Relaxed surfaces of Tl2BiAs (I-42d)

Miller indices refer to the conventional cell with roughly a = 6.6 Å, c = 13.1 Å. A slab's termination, or an adsorbate's site, needn't be the most stable one. Unless it was free, the lattice is the bulk crystal's, which may come from another functional.

A (001) slab (4 As, 4 Bi and 8 Tl atoms), relaxed in r2SCAN+rVV10 with the first 6 atoms held:
16
Lattice="6.5606 0 0 0 6.5606 0 0 0 27.4264" pbc="T T F"
As 0 0 12.092
Bi 3.28 3.28 12.092
Tl 1.436 1.64 13.713
Tl 5.124 4.92 13.713
Bi 3.28 0 15.334
As 0 3.28 15.334
Bi 5.691 3.956 8.678
As 3.767 5.907 8.878
Tl 1.672 1.639 9.372
Tl 4.903 1.404 10.382
Tl 1.497 4.958 10.367
Tl 1.658 4.685 17.044
Tl 5.063 1.677 17.059
Tl 4.888 4.919 18.055
As 2.794 2.627 18.549
Bi 0.87 0.676 18.749

A (102) slab (10 As, 10 Bi and 20 Tl atoms), relaxed in r2SCAN+rVV10 with the first 16 atoms held:
40
Lattice="6.5606 0 0 0 18.4471 0 0 0 25.9886" pbc="T T F"
Tl 1.64 0.008 11.698
As 3.28 2.169 11.841
Tl 1.844 4.475 11.841
As 3.28 6.781 11.841
Bi 3.28 11.393 11.841
Tl 1.436 13.699 11.841
Bi 3.28 16.004 11.841
Tl 1.64 8.942 11.985
Tl 4.92 6.899 14.004
Tl 4.717 2.142 14.147
Bi 0 4.448 14.147
As 0 9.059 14.147
Tl 5.124 11.365 14.147
As 0 13.671 14.147
Bi 0 18.283 14.147
Tl 4.92 15.832 14.291
As 3.533 11.11 7.194
Bi 1.386 2.33 7.515
Tl 2.437 8.795 8.348
Tl 1.778 12.511 8.339
Tl 3.815 6.061 9.021
Tl 3.939 2.082 9.15
Bi 6.54 4.057 9.51
Tl 5.12 11.018 9.513
As 0.024 1.23 9.577
As 6.339 13.515 9.577
Bi 6.277 8.326 9.696
Tl 5.935 16.456 10.07
Tl 1.754 8.121 16.147
Tl 1.354 13.281 16.533
As 3.564 1.934 16.638
As 0.402 5.414 16.675
As 3.57 15.312 16.665
Tl 1.91 17.946 16.661
Tl 3.161 4.591 16.776
Bi 3.658 11.256 16.778
Bi 4.65 7.143 17.033
Tl 0.053 2.432 17.199
Tl 5.219 17.606 17.513
Bi 5.16 13.55 18.057

A (110) slab (6 As, 6 Bi and 12 Tl atoms), relaxed in r2SCAN+rVV10 with the first 12 atoms held:
24
Lattice="7.972 0 0 -2.5729 7.5454 0 0 0 28.233" pbc="T T F"
Tl 3.934 2.712 11.725
As 3.986 0 11.869
Bi -1.286 3.773 11.869
Tl -1.171 6.719 12.013
Tl 2.815 6.719 14.044
As 0 0 14.189
Bi 2.7 3.773 14.189
Tl -0.052 2.712 14.333
Tl -1.339 6.485 16.364
Bi 3.986 0 16.508
As -1.286 3.773 16.508
Tl 4.102 2.947 16.652
Bi 0.065 7.308 7.529
As -1.527 5.182 7.822
Tl 4.869 2.562 7.903
Tl 0.101 3.204 9.219
Bi -2.364 7.353 9.323
Tl 2.358 6.514 9.447
As 2.759 3.805 9.514
Tl 0.392 2.675 18.233
Tl 3.253 6.189 18.385
As 2.798 3.596 19.042
Bi -2.151 7.439 19.153
Tl 3.655 0.876 19.843

A (112) slab (6 As, 6 Bi and 12 Tl atoms), relaxed in r2SCAN+rVV10 with the first 12 atoms held:
24
Lattice="7.972 0 0 0 9.2781 0 0 0 25.7781" pbc="T T F"
Tl 0.052 4.495 11.003
Tl 4.038 7.103 11.003
Tl 7.856 0.144 11.237
Tl 3.87 2.175 11.237
As 5.272 0 12.063
As 1.286 2.32 12.063
Bi 5.272 4.639 12.063
Bi 1.286 6.959 12.063
Tl 1.339 2.464 14.775
Tl 5.325 9.134 14.775
Tl 5.157 4.783 15.01
Tl 1.171 6.814 15.01
Bi 7.456 1.262 8.307
Bi 4.378 2.014 8.261
As 0.038 3.962 8.287
Tl 2.72 4.483 8.269
As 3.934 6.9 8.251
Tl 2.281 9.101 8.264
Tl 6.968 6.913 8.481
As 2.55 4.642 15.921
As 6.569 6.973 15.88
Bi 2.569 0.002 15.968
Bi 6.572 2.299 15.979
Tl 7.758 9.067 17.624

A (105) slab (10 As, 10 Bi and 20 Tl atoms), relaxed in r2SCAN+rVV10 with the first 14 atoms held:
40
Lattice="6.5606 0 0 -3.2803 17.6364 0 0 0 26.2171" pbc="T T F"
As 0 9.009 11.149
Tl 1.64 3.647 11.525
Bi 3.28 16.302 11.752
Tl -1.436 11.13 12.053
Bi 3.28 5.958 12.355
Tl 4.92 0.976 12.581
As 0 13.251 12.958
Tl 1.436 8.079 13.259
As 0 2.908 13.561
Tl -1.64 15.183 13.937
Bi 3.28 10.2 14.164
Tl 5.124 5.029 14.465
Bi 0 17.493 14.767
Tl 1.64 12.511 14.993
Tl -1.97 14.371 7.399
Bi 2.547 17.076 7.671
Tl 3.235 4.755 7.975
As 3.452 7.657 8.035
As 0.614 15.393 8.654
Tl 5.446 2.113 8.975
Bi 0.221 4.755 9.108
Tl 2.163 9.405 9.542
Bi 3.574 12.064 9.646
Tl -1.317 17.03 9.698
Tl 4.994 6.989 10.127
As 3.222 1.677 10.56
Tl 1.616 13.953 10.838
As -0.204 7.295 15.312
Tl 1.617 2.541 15.672
As 3.539 14.18 16.102
Tl 2.551 16.651 16.117
Tl -1.547 9.521 16.494
Tl 1.998 6.923 16.821
Bi 3.548 4.342 16.926
Tl -0.398 14.243 17.38
As 0.357 0.983 17.577
Bi 0.861 10.998 17.581
Bi -0.456 17.535 17.866
As 2.758 9.109 18.174
Tl 4.67 2.25 19.224

A (101) slab (12 As, 12 Bi and 24 Tl atoms), relaxed in r2SCAN+rVV10 with the first 26 atoms held:
48
Lattice="6.5606 0 0 0 14.5317 0 0 0 32.0218" pbc="T T F"
As 0 1.411 11.62
As 3.28 8.677 11.62
Tl 1.64 6.583 12.17
Tl 4.92 13.849 12.17
Bi 3.28 4.304 13.084
Bi 0 11.57 13.084
Tl 1.436 2.117 13.816
Tl 4.717 9.383 13.816
Bi 0 7.196 14.547
Bi 3.28 14.462 14.547
Tl 4.92 4.918 15.461
Tl 1.64 12.183 15.461
As 0 2.823 16.011
As 3.28 10.089 16.011
Tl 5.124 0.636 16.743
Tl 1.844 7.902 16.743
As 3.28 5.715 17.474
As 0 12.981 17.474
Tl 1.64 3.621 18.024
Tl 4.92 10.887 18.024
Bi 3.28 1.342 18.938
Bi 0 8.608 18.938
Tl 4.717 6.421 19.67
Tl 1.436 13.687 19.67
Bi 0 4.234 20.401
Bi 3.28 11.5 20.401
Bi 5.962 0.61 7.37
Tl 0.695 3.882 7.806
Bi 3.854 2.561 8.315
Bi 0.149 10.113 8.331
Tl 5.172 12.609 8.655
Tl 1.659 0.773 9.498
Tl 5.335 8.091 9.965
As 0.094 5.736 10.083
As 3.085 13.063 10.265
Tl 1.705 10.761 10.795
Tl 5.068 3.586 10.855
Tl 1.63 9.27 21.342
Tl 4.855 2.004 21.37
As 6.315 14.295 21.751
As 3.371 7.132 21.958
Tl 2.305 4.649 22.238
Tl 5.095 11.994 22.754
Tl 6.164 7.241 23.112
Tl 1.934 0.241 23.279
As 3.348 2.556 23.568
As 0.617 10.415 23.667
Bi 2.561 12.13 24.561

A (105) slab (20 As, 20 Bi and 40 Tl atoms), relaxed in r2SCAN+rVV10 with the first 30 atoms held:
80
Lattice="6.5606 0 0 0 35.2728 0 0 0 26.5186" pbc="T T F"
As 0 9.009 11.149
As 3.28 26.645 11.149
Tl 1.64 3.647 11.525
Tl 4.92 21.284 11.525
Bi 3.28 16.302 11.752
Bi 0 33.938 11.752
Tl 5.124 11.13 12.053
Tl 1.844 28.766 12.053
Bi 3.28 5.958 12.355
Bi 0 23.595 12.355
Tl 4.92 0.976 12.581
Tl 1.64 18.612 12.581
As 0 13.251 12.958
As 3.28 30.887 12.958
Tl 1.436 8.079 13.259
Tl 4.717 25.716 13.259
As 0 2.908 13.561
As 3.28 20.544 13.561
Tl 4.92 15.183 13.937
Tl 1.64 32.819 13.937
Bi 3.28 10.2 14.164
Bi 0 27.837 14.164
Tl 5.124 5.029 14.465
Tl 1.844 22.665 14.465
Bi 0 17.493 14.767
Bi 3.28 35.13 14.767
Tl 1.64 12.511 14.993
Tl 4.92 30.148 14.993
As 0 7.15 15.37
As 3.28 24.786 15.37
Tl 4.616 14.022 7.248
Tl 1.191 32.101 7.619
Bi 5.699 34.602 7.591
Tl 3.292 4.726 7.878
As 3.537 7.649 8.01
As 6.181 24.684 8.396
Bi 2.763 16.331 8.638
As 3.803 33.032 8.69
Tl 5.637 2.02 8.884
As 0.375 15.108 8.949
Bi 4.204 22.857 8.974
Bi 0.284 4.737 9.08
Tl 2.822 19.647 9.096
Tl 2.149 9.27 9.531
Bi 3.658 11.913 9.552
Tl 5.501 26.956 9.621
Bi 0.279 29.619 9.636
Tl 5.014 6.932 10.139
Tl 1.871 24.414 10.132
Tl 2.276 34.706 10.138
Tl 5.831 17.07 10.363
As 3.391 1.853 10.485
As 0.21 19.565 10.454
Tl 4.892 31.544 10.803
Tl 1.701 13.6 10.899
Tl 4.982 20.195 15.619
Tl 1.612 2.25 15.716
As 0.11 31.942 16.033
As 3.491 14.23 16.065
Tl 2.55 16.725 16.155
Tl 5.152 9.381 16.386
Tl 1.734 26.863 16.38
Tl 5.556 34.362 16.38
Bi 3.559 4.176 16.882
Tl 2.221 6.839 16.898
Bi 0.377 21.882 16.967
Tl 5.429 24.525 16.987
Tl 6.102 14.148 17.423
Bi 3.564 29.058 17.438
Bi 0.924 10.938 17.545
As 3.656 18.687 17.57
Tl 2.356 31.775 17.635
As 0.523 0.763 17.829
Bi 6.043 17.464 17.88
As 2.901 9.111 18.123
As 0.257 26.146 18.508
Tl 0.012 29.069 18.641
Tl 4.472 1.694 18.9
Bi 2.419 34.466 18.928
Tl 1.336 19.773 19.271

A (314) slab (12 As, 12 Bi and 24 Tl atoms), relaxed in r2SCAN+rVV10 with the first 18 atoms held:
48
Lattice="7.972 0 0 -2.5729 20.0316 0 0 0 24.288" pbc="T T F"
Tl 2.584 13.337 10.068
Tl 4.038 5.558 10.725
Bi 5.272 2.876 10.779
As 0 12.892 10.779
Tl -1.402 15.218 10.833
Tl 2.752 17.455 11.49
Bi 1.286 5.025 11.653
As 3.986 15.041 11.653
Tl -0.116 7.618 11.816
As 5.272 7.174 12.527
Bi 0 17.189 12.527
Tl -1.234 19.871 12.472
Tl 3.87 9.5 12.581
Tl 0.052 11.737 13.237
As 1.286 9.322 13.4
Bi 3.986 19.338 13.4
Tl 5.157 1.9 13.563
Tl 4.038 14.153 14.22
Bi 3.487 14.19 7.339
Tl 5.733 4.562 7.441
As 1.002 5.212 7.641
Bi -1.942 15.582 7.856
Tl 1.275 16.175 7.991
As 3.246 6.017 8.074
Bi -0.472 7.415 8.687
Tl 5.365 18.352 8.808
Tl 2.343 8.511 8.869
As 2.604 18.472 8.948
Tl 3.799 0.625 9.631
Tl 0.166 3.268 9.601
Tl -0.782 10.436 9.582
As 1.138 0.659 9.833
Bi 4.017 10.725 9.883
As 2.434 1.678 14.174
Tl 0.711 4.235 14.456
Bi 5.399 11.097 14.561
Tl 4.977 6.079 14.999
Tl 0.069 15.793 15.191
As 6.232 3.628 15.387
Bi 1.479 13.189 15.458
Tl 0.584 19.662 15.613
Tl 0.628 7.924 15.658
Tl 3.737 17.46 15.667
As 5.463 15.464 16.172
Bi 2.38 5.717 16.442
Bi 5.919 8.744 16.444
As 1.36 17.608 16.96
Tl 4.35 12.782 17.306
